Relaxed structures: I41md TaAs(001) on F-43m BP(110)

6 cells of TaAs(001) on 5 of BP(110), with [2-10] along [1-11]; the film is strained by +4.1% and −1.8% in the plane and −0.6% along its normal. The learned potential PET-MAD placed the film on the substrate, for up to three pairs of terminations. DFT then relaxed up to 6 Å on each side of the interface, with the rest of the substrate held and the rest of the film rigid, and the same atoms of each slab alone.

The interface (24 As, 70 B, 70 P and 24 Ta atoms), relaxed in r2SCAN+rVV10:
188
Lattice="-6.4021 4.527 0 -3.201 -9.0539 0 0 0 46.08" pbc="T T F"
P -3.201 -7.967 6.745
P -6.402 -3.44 6.745
P -3.201 -3.44 6.745
P -6.402 1.087 6.745
P -3.201 1.087 6.745
B -4.801 -7.025 7.216
B -8.002 -2.498 7.216
B -4.801 -2.498 7.216
B -1.599 -2.498 7.216
B -4.801 2.029 7.216
B -3.201 -9.05 8.464
P -8.002 -5.627 8.487
P -4.801 -5.627 8.487
B -6.402 -4.523 8.464
B -3.201 -4.523 8.464
P -8.002 -1.1 8.487
P -4.801 -1.1 8.487
P -1.6 -1.1 8.487
B -6.402 0.004 8.464
B -3.201 0.004 8.464
P -3.2 -7.926 10.084
B -4.801 -6.792 10.097
P -6.401 -3.399 10.084
P -3.2 -3.399 10.084
B -8.002 -2.265 10.097
B -4.801 -2.265 10.097
B -1.599 -2.265 10.097
P -6.401 1.128 10.084
P -3.2 1.128 10.084
B -4.801 2.262 10.097
P -4.802 -5.659 11.691
B -6.402 -4.527 11.691
B -3.201 -4.527 11.691
P -8.003 -1.132 11.691
P -4.802 -1.132 11.691
P -1.601 -1.132 11.691
B -6.402 0 11.691
B -3.201 0 11.691
B 0 0 11.691
P -4.802 3.395 11.691
P -3.201 -7.922 13.291
B -4.802 -6.79 13.291
P -6.402 -3.395 13.291
P -3.201 -3.395 13.291
B -8.003 -2.264 13.291
B -4.802 -2.264 13.291
B -1.6 -2.264 13.291
P -6.402 1.132 13.291
P -3.201 1.132 13.291
B -4.802 2.263 13.291
P -4.802 -5.659 14.892
B -6.402 -4.527 14.892
B -3.201 -4.527 14.892
P -8.003 -1.132 14.892
P -4.802 -1.132 14.892
P -1.601 -1.132 14.892
B -6.402 0 14.892
B -3.201 0 14.892
B 0 0 14.892
P -4.802 3.395 14.892
P -3.201 -7.922 16.492
B -4.802 -6.79 16.492
P -6.402 -3.395 16.492
P -3.201 -3.395 16.492
B -8.003 -2.264 16.492
B -4.802 -2.264 16.492
B -1.6 -2.264 16.492
P -6.402 1.132 16.492
P -3.201 1.132 16.492
B -4.802 2.263 16.492
P -4.802 -5.659 18.093
B -6.402 -4.527 18.093
B -3.201 -4.527 18.093
P -8.003 -1.132 18.093
P -4.802 -1.132 18.093
P -1.601 -1.132 18.093
B -6.402 0 18.093
B -3.201 0 18.093
B 0 0 18.093
P -4.802 3.395 18.093
P -3.201 -7.922 19.693
B -4.802 -6.79 19.693
P -6.402 -3.395 19.693
P -3.201 -3.395 19.693
B -8.003 -2.264 19.693
B -4.802 -2.264 19.693
B -1.6 -2.264 19.693
P -6.402 1.132 19.693
P -3.201 1.132 19.693
B -4.802 2.263 19.693
P -4.802 -5.659 21.294
B -6.402 -4.527 21.294
B -3.201 -4.527 21.294
P -8.003 -1.132 21.294
P -4.802 -1.132 21.294
P -1.601 -1.132 21.294
B -6.402 0 21.294
B -3.201 0 21.294
B 0 0 21.294
P -4.802 3.395 21.294
P -3.196 -7.921 22.894
B -4.796 -6.789 22.89
P -6.4 -3.399 22.92
P -3.197 -3.398 22.905
B -8.001 -2.262 22.901
B -4.803 -2.264 22.91
B -1.6 -2.268 22.884
P -6.405 1.127 22.902
P -3.201 1.134 22.874
B -4.798 2.257 22.869
P -4.78 -5.651 24.492
B -6.387 -4.531 24.546
B -3.195 -4.509 24.525
P -7.998 -1.153 24.521
P -4.816 -1.127 24.523
P -1.603 -1.122 24.466
B -6.421 -0.004 24.519
B -3.199 -0.005 24.451
P -4.798 3.38 24.453
B -6.389 4.509 24.481
B -4.737 -6.84 26.028
P -3.173 1.138 26.02
B -4.82 2.185 25.988
P -3.152 -7.982 26.105
P -3.207 -3.347 26.143
B -7.985 -2.316 26.122
B -1.635 -2.21 26.065
P -6.478 1.146 26.123
P -6.364 -3.445 26.233
B -4.812 -2.228 26.165
P -4.759 3.306 27.493
B -3.163 0.113 27.59
P -4.588 -5.824 27.712
B -3.183 -4.42 27.745
P -8.104 -1.206 27.72
P -1.561 -1.132 27.742
P -4.878 -0.944 27.738
B -6.312 -4.743 27.799
B -9.521 -4.512 27.772
B -6.599 0.11 27.764
Ta -3.283 -7.278 29.593
Ta -1.598 -2.882 29.639
Ta -4.872 -4.304 29.686
Ta -6.358 -1.148 29.732
Ta -7.979 -5.568 29.802
Ta -3.273 0.086 29.751
As -5.672 -6.604 30.622
As -5.563 1.121 30.619
As -2.45 -5.065 30.678
As -7.215 -3.376 30.677
As -3.999 -2.13 30.694
As -0.842 -0.518 30.652
Ta -4.051 -5.794 32.576
Ta -8.855 -4.255 32.599
Ta -5.621 -2.752 32.627
Ta -2.386 -1.277 32.601
Ta -7.195 0.258 32.565
Ta -4.02 1.773 32.595
As -6.434 -5.024 33.543
As -4.803 -0.49 33.545
As -1.633 1.003 33.55
As -3.213 -3.54 33.552
As -8.029 -1.993 33.553
As -6.412 2.52 33.551
Ta -5.619 -6.534 35.498
Ta -2.418 -5.025 35.498
Ta -7.219 -3.516 35.498
Ta -4.018 -2.007 35.498
Ta -0.817 -0.498 35.498
Ta -5.619 1.011 35.498
As -3.216 -7.289 36.455
As -4.817 -4.271 36.455
As -1.616 -2.762 36.455
As -6.417 -1.253 36.455
As -3.216 0.256 36.455
As -4.817 3.274 36.455
Ta -6.413 -5.027 38.429
Ta -3.212 -3.518 38.429
Ta -8.014 -2.009 38.429
Ta -4.813 -0.5 38.429
Ta -1.611 1.009 38.429
Ta -6.413 2.518 38.429
As -4.018 -5.782 39.395
As -8.819 -4.273 39.395
As -5.618 -2.764 39.395
As -2.417 -1.255 39.395
As -7.219 0.254 39.395
As -4.018 1.763 39.395

The strained slab of I41md TaAs(001) alone (24 As and 24 Ta atoms), relaxed in r2SCAN+rVV10:
48
Lattice="-6.4021 4.527 0 -3.201 -9.0539 0 0 0 22.4" pbc="T T F"
Ta -3.202 -7.298 6.452
Ta -4.803 -4.28 6.452
Ta -1.602 -2.772 6.452
Ta -6.404 -1.263 6.451
Ta -3.202 0.247 6.451
Ta -4.803 3.264 6.452
As -5.602 -6.545 6.97
As -2.402 -5.036 6.97
As -7.203 -3.527 6.969
As -4.002 -2.017 6.969
As -0.801 -0.509 6.969
As -5.603 1 6.97
Ta -3.997 -5.802 8.996
Ta -8.798 -4.293 8.995
Ta -5.597 -2.784 8.995
Ta -2.396 -1.275 8.995
Ta -7.198 0.234 8.996
Ta -3.997 1.743 8.995
As -6.398 -5.047 9.979
As -3.197 -3.538 9.979
As -7.999 -2.029 9.979
As -4.798 -0.52 9.979
As -1.597 0.989 9.979
As -6.398 2.498 9.979
Ta -5.598 -6.556 11.938
Ta -2.397 -5.047 11.938
Ta -7.199 -3.538 11.938
Ta -3.997 -2.029 11.938
Ta -0.796 -0.52 11.938
Ta -5.598 0.989 11.938
As -3.196 -7.311 12.895
As -4.796 -4.293 12.895
As -1.595 -2.784 12.895
As -6.397 -1.275 12.895
As -3.196 0.234 12.895
As -4.796 3.252 12.895
Ta -6.392 -5.049 14.869
Ta -3.191 -3.54 14.869
Ta -7.993 -2.031 14.869
Ta -4.792 -0.522 14.869
Ta -1.591 0.987 14.869
Ta -6.392 2.496 14.869
As -3.997 -5.804 15.835
As -8.799 -4.295 15.835
As -5.598 -2.786 15.835
As -2.397 -1.277 15.835
As -7.198 0.232 15.835
As -3.997 1.741 15.835
